Relaxed structures from a DFT study of these cases:
- a layer of atomic H on the Rh(111) surface; 14.2 H atoms/nm²
- subsurface interstitial H under the Rh(111) surface
- inward diffusion of H at the Rh(111) surface
- outward diffusion of H at the Rh(111) surface
- the transition state for diffusion of H into the Rh(111) surface

They can include metastable forms, forms that only their symmetry keeps from distorting, and reference structures, such as a clean host or a free molecule. Many lattices were held, and may come from another functional. Learned potentials proposed many of the starting structures, and made any amorphous part.

A slab (8 H and 54 Rh atoms), relaxed in rev-vdW-DF2 with the first 18 atoms held:
62
Lattice="8.0755 0 0 -4.0377 6.9936 0 0 0 24.5" pbc="T T F"
Rh 1.346 0.777 5.5
Rh 4.038 0.777 5.5
Rh 6.73 0.777 5.5
Rh 0 3.108 5.5
Rh 2.692 3.108 5.5
Rh 5.384 3.108 5.5
Rh -1.346 5.439 5.5
Rh 1.346 5.439 5.5
Rh 4.038 5.439 5.5
Rh 0 0 7.698
Rh 2.692 0 7.698
Rh 5.384 0 7.698
Rh -1.346 2.331 7.698
Rh 1.346 2.331 7.698
Rh 4.038 2.331 7.698
Rh -2.692 4.662 7.698
Rh 0 4.662 7.698
Rh 2.692 4.662 7.698
Rh -0.001 1.553 9.874
Rh 2.692 1.555 9.876
Rh 5.385 1.553 9.874
Rh -1.346 3.885 9.876
Rh 1.347 3.885 9.876
Rh 4.037 3.885 9.876
Rh -2.692 6.217 9.876
Rh 0 6.217 9.876
Rh 2.692 6.218 9.874
Rh 1.345 0.778 12.074
Rh 4.038 0.778 12.074
Rh 6.73 0.777 12.089
Rh 0 3.107 12.073
Rh 2.692 3.108 12.076
Rh 5.383 3.107 12.074
Rh -1.346 5.439 12.073
Rh 1.347 5.44 12.074
Rh 4.037 5.44 12.074
Rh 0.001 0 14.271
Rh 2.692 0.004 14.259
Rh 5.383 0 14.271
Rh -1.346 2.332 14.271
Rh 1.345 2.331 14.268
Rh 4.039 2.33 14.268
Rh 0.004 4.66 14.259
Rh 2.692 4.664 14.268
Rh 5.38 4.66 14.259
Rh -1.346 3.918 16.447
Rh -2.663 6.2 16.447
Rh -0.028 6.2 16.447
Rh 2.692 1.542 16.471
Rh -0.002 1.553 16.481
Rh 5.385 1.553 16.481
Rh 1.335 3.891 16.471
Rh 4.048 3.891 16.471
Rh 2.692 6.218 16.481
H 1.356 0.768 17.445
H 4.028 0.768 17.445
H -0.002 3.121 17.446
H 2.692 3.108 17.433
H 5.387 3.121 17.445
H 1.334 5.435 17.446
H 4.05 5.435 17.446
H 6.73 0.777 17.461

A slab (8 H and 54 Rh atoms), relaxed in rev-vdW-DF2 with the first 18 atoms held:
62
Lattice="8.0755 0 0 -4.0377 6.9936 0 0 0 24.5" pbc="T T F"
Rh 1.346 0.777 5.5
Rh 4.038 0.777 5.5
Rh 6.73 0.777 5.5
Rh 0 3.108 5.5
Rh 2.692 3.108 5.5
Rh 5.384 3.108 5.5
Rh -1.346 5.439 5.5
Rh 1.346 5.439 5.5
Rh 4.038 5.439 5.5
Rh 0 0 7.698
Rh 2.692 0 7.698
Rh 5.384 0 7.698
Rh -1.346 2.331 7.698
Rh 1.346 2.331 7.698
Rh 4.038 2.331 7.698
Rh -2.692 4.662 7.698
Rh 0 4.662 7.698
Rh 2.692 4.662 7.698
Rh 0 1.554 9.871
Rh 2.692 1.554 9.871
Rh 5.384 1.555 9.873
Rh -1.345 3.885 9.877
Rh 1.346 3.886 9.871
Rh 4.037 3.885 9.877
Rh -2.692 6.218 9.877
Rh -0.001 6.216 9.873
Rh 2.692 6.216 9.873
Rh 1.346 0.776 12.079
Rh 4.036 0.778 12.072
Rh 6.731 0.778 12.072
Rh -0.001 3.109 12.079
Rh 2.693 3.109 12.079
Rh 5.384 3.109 12.079
Rh -1.346 5.439 12.079
Rh 1.346 5.437 12.072
Rh 4.038 5.439 12.079
Rh 5.384 0 14.239
Rh 0.002 0.001 14.257
Rh 2.69 0.001 14.257
Rh -1.344 2.333 14.257
Rh 1.346 2.331 14.253
Rh 4.036 2.333 14.257
Rh -2.692 4.662 14.264
Rh 0 4.66 14.257
Rh 2.692 4.66 14.257
Rh 5.384 1.524 16.441
Rh 0.026 6.231 16.441
Rh 2.666 6.231 16.441
Rh -0.006 1.551 16.491
Rh 2.698 1.551 16.491
Rh -1.346 3.886 16.49
Rh 1.346 3.892 16.491
Rh 4.038 3.885 16.49
Rh -2.692 6.216 16.49
H 2.711 0.004 17.443
H 8.053 0.004 17.443
H 4.044 2.312 17.443
H 6.721 2.312 17.442
H 0.013 4.679 17.443
H 2.677 4.679 17.443
H 1.345 2.332 17.453
H -2.693 4.663 17.459

A slab (8 H and 54 Rh atoms), relaxed in rev-vdW-DF2 with the first 18 atoms held:
62
Lattice="8.0755 0 0 -4.0377 6.9936 0 0 0 24.5" pbc="T T F"
Rh 1.346 0.777 5.5
Rh 4.038 0.777 5.5
Rh 6.73 0.777 5.5
Rh 0 3.108 5.5
Rh 2.692 3.108 5.5
Rh 5.384 3.108 5.5
Rh -1.346 5.439 5.5
Rh 1.346 5.439 5.5
Rh 4.038 5.439 5.5
Rh 0 0 7.698
Rh 2.692 0 7.698
Rh 5.384 0 7.698
Rh -1.346 2.331 7.698
Rh 1.346 2.331 7.698
Rh 4.038 2.331 7.698
Rh -2.692 4.662 7.698
Rh 0 4.662 7.698
Rh 2.692 4.662 7.698
Rh -0.002 1.552 9.874
Rh 2.691 1.553 9.876
Rh 5.385 1.553 9.875
Rh -1.347 3.887 9.874
Rh 1.346 3.885 9.877
Rh 4.038 3.886 9.876
Rh -2.691 6.216 9.876
Rh -0.003 6.217 9.874
Rh 2.693 6.219 9.874
Rh 1.345 0.778 12.078
Rh 4.036 0.775 12.071
Rh 6.732 0.776 12.088
Rh 0.003 3.11 12.064
Rh 2.688 3.111 12.066
Rh 5.385 3.11 12.071
Rh -1.345 5.439 12.094
Rh 1.346 5.436 12.064
Rh 4.036 5.44 12.078
Rh 4.001 2.352 14.243
Rh 2.691 0.005 14.274
Rh 1.344 2.326 14.276
Rh -1.305 2.356 14.254
Rh 0.002 4.661 14.281
Rh 2.695 4.667 14.276
Rh 5.378 4.661 14.274
Rh 1.344 6.946 14.254
Rh -4.035 6.992 14.282
H 5.395 1.548 15.114
Rh 0.004 1.557 16.501
Rh 2.693 1.574 16.465
Rh -1.352 3.921 16.475
Rh 1.362 3.876 16.454
Rh 4.021 3.874 16.465
Rh -2.664 6.2 16.464
Rh -0.034 6.203 16.475
Rh 2.691 6.212 16.501
Rh 5.368 1.563 16.793
H 1.358 0.786 17.446
H 4.036 5.425 17.446
H 3.941 0.741 17.542
H 6.801 0.736 17.541
H 0.012 3.12 17.451
H 5.367 3.21 17.542
H 1.342 5.423 17.451

A slab (8 H and 54 Rh atoms), relaxed in rev-vdW-DF2 with the first 18 atoms held:
62
Lattice="8.0755 0 0 -4.0377 6.9936 0 0 0 24.5" pbc="T T F"
Rh 1.346 0.777 5.5
Rh 4.038 0.777 5.5
Rh 6.73 0.777 5.5
Rh 0 3.108 5.5
Rh 2.692 3.108 5.5
Rh 5.384 3.108 5.5
Rh -1.346 5.439 5.5
Rh 1.346 5.439 5.5
Rh 4.038 5.439 5.5
Rh 0 0 7.698
Rh 2.692 0 7.698
Rh 5.384 0 7.698
Rh -1.346 2.331 7.698
Rh 1.346 2.331 7.698
Rh 4.038 2.331 7.698
Rh -2.692 4.662 7.698
Rh 0 4.662 7.698
Rh 2.692 4.662 7.698
Rh -0.002 1.554 9.872
Rh 2.693 1.556 9.877
Rh 5.384 1.554 9.876
Rh -1.345 3.887 9.876
Rh 1.346 3.886 9.877
Rh 4.037 3.883 9.877
Rh -2.69 6.216 9.872
Rh -0.001 6.215 9.876
Rh 2.691 6.218 9.872
Rh 1.353 0.78 12.062
Rh 4.037 0.774 12.079
Rh 6.719 0.783 12.077
Rh -0.001 3.107 12.077
Rh 2.69 3.109 12.08
Rh 5.386 3.11 12.079
Rh -1.347 5.44 12.095
Rh 1.347 5.441 12.077
Rh 4.038 5.432 12.062
Rh -0.001 0.001 14.182
Rh 2.693 0.004 14.276
Rh 5.382 0 14.281
Rh -1.346 2.333 14.281
Rh 1.344 2.329 14.268
Rh 4.042 2.329 14.269
Rh 0.008 4.658 14.266
Rh 2.693 4.665 14.268
Rh 5.38 4.66 14.276
H -4.015 6.98 15.941
Rh 2.697 1.574 16.456
Rh 5.377 1.558 16.491
Rh -1.34 3.913 16.464
Rh 1.371 3.871 16.453
Rh 4.023 3.871 16.456
Rh -0.021 6.197 16.464
Rh 0.013 1.617 16.578
Rh -2.595 6.161 16.563
Rh 2.644 6.175 16.578
H 4.024 0.779 17.446
H 5.375 3.119 17.446
H 1.396 0.802 17.49
H 6.7 0.794 17.492
H 0.02 3.17 17.501
H 1.302 5.392 17.501
H 4.041 5.384 17.49

A slab (8 H and 54 Rh atoms), relaxed in rev-vdW-DF2 with the first 18 atoms held:
62
Lattice="8.0755 0 0 -4.0377 6.9936 0 0 0 24.5" pbc="T T F"
Rh 1.346 0.777 5.5
Rh 4.038 0.777 5.5
Rh 6.73 0.777 5.5
Rh 0 3.108 5.5
Rh 2.692 3.108 5.5
Rh 5.384 3.108 5.5
Rh -1.346 5.439 5.5
Rh 1.346 5.439 5.5
Rh 4.038 5.439 5.5
Rh 0 0 7.698
Rh 2.692 0 7.698
Rh 5.384 0 7.698
Rh -1.346 2.331 7.698
Rh 1.346 2.331 7.698
Rh 4.038 2.331 7.698
Rh -2.692 4.662 7.698
Rh 0 4.662 7.698
Rh 2.692 4.662 7.698
Rh -0.002 1.553 9.867
Rh 2.692 1.556 9.875
Rh 5.386 1.554 9.874
Rh -1.347 3.886 9.875
Rh 1.348 3.885 9.875
Rh 4.037 3.885 9.874
Rh -2.691 6.215 9.875
Rh -0.001 6.216 9.876
Rh 2.693 6.218 9.874
Rh 1.373 0.761 12.06
Rh 4.038 0.777 12.079
Rh 6.7 0.76 12.076
Rh 0 3.139 12.06
Rh 2.7 3.113 12.079
Rh 5.376 3.113 12.077
Rh -1.346 5.439 12.096
Rh 1.346 5.439 12.079
Rh 4.038 5.431 12.077
H -0.007 1.551 13.156
Rh 2.7 0 14.284
Rh 1.369 2.344 14.301
Rh 4.042 2.326 14.271
Rh 6.705 2.346 14.316
Rh 0.004 4.669 14.284
Rh 2.69 4.668 14.271
Rh 5.381 4.661 14.276
Rh 1.337 6.988 14.291
Rh 4.039 6.965 14.316
Rh 0.01 1.56 16.519
Rh 2.695 1.572 16.467
Rh 5.372 1.557 16.501
Rh -1.345 3.923 16.479
Rh 1.363 3.879 16.467
Rh 4.02 3.875 16.458
Rh -2.659 6.198 16.479
Rh -0.03 6.199 16.485
Rh 2.689 6.205 16.501
H 1.361 0.784 17.467
H 4.023 0.779 17.47
H 6.73 0.777 17.468
H 0.014 3.118 17.467
H 5.367 3.12 17.456
H 1.341 5.425 17.47
H 4.04 5.419 17.456

A slab (8 H and 54 Rh atoms), relaxed in rev-vdW-DF2 with the first 18 atoms held:
62
Lattice="8.0755 0 0 -4.0377 6.9936 0 0 0 24.5" pbc="T T F"
Rh 1.346 0.777 5.5
Rh 4.038 0.777 5.5
Rh 6.73 0.777 5.5
Rh 0 3.108 5.5
Rh 2.692 3.108 5.5
Rh 5.384 3.108 5.5
Rh -1.346 5.439 5.5
Rh 1.346 5.439 5.5
Rh 4.038 5.439 5.5
Rh 0 0 7.698
Rh 2.692 0 7.698
Rh 5.384 0 7.698
Rh -1.346 2.331 7.698
Rh 1.346 2.331 7.698
Rh 4.038 2.331 7.698
Rh -2.692 4.662 7.698
Rh 0 4.662 7.698
Rh 2.692 4.662 7.698
Rh 0 1.554 9.869
Rh 2.689 1.557 9.868
Rh 5.386 1.555 9.872
Rh -1.348 3.888 9.878
Rh 1.347 3.882 9.868
Rh 4.039 3.886 9.879
Rh -2.691 6.214 9.878
Rh -0.003 6.215 9.872
Rh 2.693 6.218 9.872
Rh 1.346 0.772 12.085
Rh 3.969 0.816 12.054
Rh 6.799 0.818 12.071
Rh -0.004 3.111 12.085
Rh 2.697 3.111 12.088
Rh 5.385 3.113 12.084
Rh -1.349 5.438 12.102
Rh 1.345 5.361 12.054
Rh 4.043 5.438 12.084
H 1.343 6.992 12.681
Rh 2.688 0.002 14.292
Rh -1.344 2.339 14.299
Rh 1.343 2.329 14.279
Rh 4.042 2.336 14.287
Rh 0 4.658 14.292
Rh 2.698 4.664 14.287
Rh 5.38 4.66 14.284
Rh -4.03 6.991 14.299
Rh 5.383 0 14.424
Rh 0.01 1.56 16.499
Rh 2.693 1.574 16.467
Rh 5.376 1.572 16.536
Rh -1.348 3.92 16.488
Rh 1.364 3.876 16.467
Rh 4.021 3.876 16.477
Rh -2.663 6.197 16.488
Rh -0.041 6.193 16.515
Rh 2.704 6.201 16.535
H 1.363 0.783 17.462
H 4.016 0.786 17.48
H 6.738 0.782 17.483
H 0.013 3.121 17.462
H 5.368 3.147 17.492
H 1.342 5.416 17.48
H 4.063 5.407 17.491

A slab (8 H and 54 Rh atoms), relaxed in rev-vdW-DF2 with the first 18 atoms held:
62
Lattice="8.0755 0 0 -4.0377 6.9936 0 0 0 24.5" pbc="T T F"
Rh 1.346 0.777 5.5
Rh 4.038 0.777 5.5
Rh 6.73 0.777 5.5
Rh 0 3.108 5.5
Rh 2.692 3.108 5.5
Rh 5.384 3.108 5.5
Rh -1.346 5.439 5.5
Rh 1.346 5.439 5.5
Rh 4.038 5.439 5.5
Rh 0 0 7.698
Rh 2.692 0 7.698
Rh 5.384 0 7.698
Rh -1.346 2.331 7.698
Rh 1.346 2.331 7.698
Rh 4.038 2.331 7.698
Rh -2.692 4.662 7.698
Rh 0 4.662 7.698
Rh 2.692 4.662 7.698
Rh -0.003 1.552 9.874
Rh 2.692 1.555 9.877
Rh 5.387 1.552 9.874
Rh -1.346 3.886 9.867
Rh 1.347 3.886 9.875
Rh 4.037 3.886 9.875
Rh -2.692 6.215 9.875
Rh 0 6.215 9.875
Rh 2.692 6.219 9.874
Rh 1.344 0.776 12.079
Rh 4.039 0.776 12.08
Rh 6.73 0.768 12.094
Rh 0.027 3.092 12.059
Rh 2.692 3.109 12.083
Rh 5.357 3.092 12.059
Rh 1.354 5.445 12.076
Rh 4.029 5.445 12.076
Rh -1.346 5.472 12.076
H -1.346 3.877 13.156
Rh 0.003 0.001 14.284
Rh 2.692 0.014 14.282
Rh 5.381 0.001 14.284
Rh 1.35 2.325 14.279
Rh 4.034 2.325 14.279
Rh 6.73 2.304 14.319
Rh 0.029 4.675 14.306
Rh 2.692 4.665 14.27
Rh 5.355 4.675 14.306
Rh 0.012 1.557 16.501
Rh 2.692 1.574 16.475
Rh 5.372 1.557 16.501
Rh -1.346 3.921 16.497
Rh 1.366 3.873 16.468
Rh 4.018 3.873 16.468
Rh -2.661 6.202 16.477
Rh -0.03 6.202 16.477
Rh 2.692 6.205 16.491
H 1.366 0.784 17.471
H 4.017 0.784 17.471
H 6.729 0.771 17.459
H 0.01 3.121 17.465
H 5.374 3.121 17.465
H 1.344 5.426 17.456
H 4.04 5.426 17.456

A slab (8 H and 54 Rh atoms), relaxed in rev-vdW-DF2 with the first 18 atoms held:
62
Lattice="8.0755 0 0 -4.0377 6.9936 0 0 0 24.5" pbc="T T F"
Rh 1.346 0.777 5.5
Rh 4.038 0.777 5.5
Rh 6.73 0.777 5.5
Rh 0 3.108 5.5
Rh 2.692 3.108 5.5
Rh 5.384 3.108 5.5
Rh -1.346 5.439 5.5
Rh 1.346 5.439 5.5
Rh 4.038 5.439 5.5
Rh 0 0 7.698
Rh 2.692 0 7.698
Rh 5.384 0 7.698
Rh -1.346 2.331 7.698
Rh 1.346 2.331 7.698
Rh 4.038 2.331 7.698
Rh -2.692 4.662 7.698
Rh 0 4.662 7.698
Rh 2.692 4.662 7.698
Rh -0.002 1.553 9.875
Rh 2.692 1.554 9.875
Rh 5.386 1.553 9.875
Rh -1.346 3.886 9.874
Rh 1.346 3.885 9.875
Rh 4.038 3.885 9.875
Rh -2.691 6.216 9.874
Rh -0.001 6.216 9.874
Rh 2.692 6.219 9.875
Rh 1.346 0.775 12.072
Rh 4.038 0.775 12.072
Rh 6.73 0.777 12.092
Rh -0.002 3.109 12.072
Rh 2.692 3.108 12.069
Rh 5.385 3.109 12.072
Rh -1.346 5.439 12.087
Rh 1.344 5.44 12.072
Rh 4.039 5.44 12.072
Rh 1.321 2.317 14.247
Rh 4.063 2.317 14.247
Rh 2.692 4.691 14.247
Rh 0.001 -0.001 14.28
Rh 5.383 -0.001 14.28
Rh -1.346 2.333 14.28
Rh -2.691 4.663 14.267
Rh -0.001 4.663 14.267
Rh -1.346 6.993 14.267
H 2.692 3.108 15.511
Rh 2.692 1.529 16.489
Rh 0.001 1.555 16.493
Rh 5.383 1.555 16.493
Rh -1.346 3.918 16.462
Rh 1.324 3.898 16.489
Rh 4.06 3.898 16.489
Rh -2.663 6.2 16.462
Rh -0.028 6.2 16.462
Rh 2.692 6.216 16.493
H 1.349 0.776 17.466
H 4.035 0.776 17.465
H 6.73 0.777 17.462
H 0.001 3.111 17.465
H 5.383 3.112 17.465
H 1.343 5.437 17.465
H 4.04 5.437 17.465

A slab (8 H and 54 Rh atoms), relaxed in rev-vdW-DF2 with the first 18 atoms held:
62
Lattice="8.0755 0 0 -4.0377 6.9936 0 0 0 24.5" pbc="T T F"
Rh 1.346 0.777 5.5
Rh 4.038 0.777 5.5
Rh 6.73 0.777 5.5
Rh 0 3.108 5.5
Rh 2.692 3.108 5.5
Rh 5.384 3.108 5.5
Rh -1.346 5.439 5.5
Rh 1.346 5.439 5.5
Rh 4.038 5.439 5.5
Rh 0 0 7.698
Rh 2.692 0 7.698
Rh 5.384 0 7.698
Rh -1.346 2.331 7.698
Rh 1.346 2.331 7.698
Rh 4.038 2.331 7.698
Rh -2.692 4.662 7.698
Rh 0 4.662 7.698
Rh 2.692 4.662 7.698
Rh 0.006 1.557 9.868
Rh 2.692 1.555 9.877
Rh 5.378 1.557 9.868
Rh -1.346 3.887 9.879
Rh 1.347 3.885 9.877
Rh 4.037 3.885 9.877
Rh -2.69 6.216 9.879
Rh -0.002 6.216 9.879
Rh 2.692 6.21 9.868
Rh 6.73 0.777 11.998
Rh 1.351 0.777 12.079
Rh 4.033 0.777 12.079
Rh 0.002 3.112 12.079
Rh 2.692 3.108 12.086
Rh 5.381 3.112 12.079
Rh -1.346 5.439 12.098
Rh 1.344 5.435 12.079
Rh 4.04 5.435 12.079
H 6.729 0.777 13.736
Rh 2.692 0.005 14.285
Rh 1.347 2.332 14.275
Rh 4.037 2.332 14.275
Rh -1.346 2.417 14.336
Rh 0.004 4.66 14.285
Rh 2.692 4.662 14.275
Rh 5.379 4.66 14.285
Rh -3.964 6.951 14.336
Rh 1.272 6.951 14.336
Rh 0.013 1.561 16.514
Rh 2.692 1.575 16.463
Rh 5.371 1.561 16.514
Rh -1.346 3.93 16.517
Rh 1.364 3.875 16.463
Rh 4.02 3.875 16.463
Rh -2.653 6.194 16.517
Rh -0.038 6.194 16.517
Rh 2.692 6.202 16.514
H 1.363 0.788 17.475
H 4.02 0.788 17.475
H 6.73 0.777 17.469
H 0.019 3.118 17.475
H 5.365 3.118 17.475
H 1.347 5.419 17.475
H 4.037 5.419 17.475

A slab (8 H and 54 Rh atoms), relaxed in rev-vdW-DF2 with the first 18 atoms held:
62
Lattice="8.0755 0 0 -4.0377 6.9936 0 0 0 24.5" pbc="T T F"
Rh 1.346 0.777 5.5
Rh 4.038 0.777 5.5
Rh 6.73 0.777 5.5
Rh 0 3.108 5.5
Rh 2.692 3.108 5.5
Rh 5.384 3.108 5.5
Rh -1.346 5.439 5.5
Rh 1.346 5.439 5.5
Rh 4.038 5.439 5.5
Rh 0 0 7.698
Rh 2.692 0 7.698
Rh 5.384 0 7.698
Rh -1.346 2.331 7.698
Rh 1.346 2.331 7.698
Rh 4.038 2.331 7.698
Rh -2.692 4.662 7.698
Rh 0 4.662 7.698
Rh 2.692 4.662 7.698
Rh -0.001 1.553 9.874
Rh 2.692 1.554 9.876
Rh 5.385 1.553 9.874
Rh -1.346 3.887 9.875
Rh 1.346 3.885 9.876
Rh 4.037 3.885 9.876
Rh -2.69 6.216 9.875
Rh -0.002 6.216 9.875
Rh 2.692 6.218 9.874
Rh 1.347 0.778 12.072
Rh 4.037 0.778 12.072
Rh 6.73 0.777 12.079
Rh 0.002 3.108 12.072
Rh 2.692 3.108 12.075
Rh 5.382 3.108 12.072
Rh -1.346 5.439 12.091
Rh 1.347 5.438 12.072
Rh 4.037 5.438 12.072
Rh 2.692 0.008 14.274
Rh 1.347 2.332 14.267
Rh 4.036 2.332 14.267
Rh -1.346 2.364 14.254
Rh 0.006 4.659 14.274
Rh 2.692 4.661 14.267
Rh 5.377 4.659 14.274
Rh -4.009 6.977 14.254
Rh 1.317 6.977 14.254
H 6.73 0.777 15.363
Rh 0.019 1.565 16.538
Rh 2.692 1.574 16.454
Rh 5.364 1.565 16.538
Rh -1.346 3.93 16.47
Rh 1.363 3.875 16.454
Rh 4.02 3.875 16.454
Rh -2.654 6.194 16.47
Rh -0.038 6.194 16.47
Rh 2.692 6.194 16.538
H 1.368 0.781 17.464
H 4.016 0.781 17.464
H 6.73 0.777 17.526
H 0.014 3.125 17.464
H 5.37 3.125 17.464
H 1.338 5.419 17.464
H 4.046 5.419 17.464
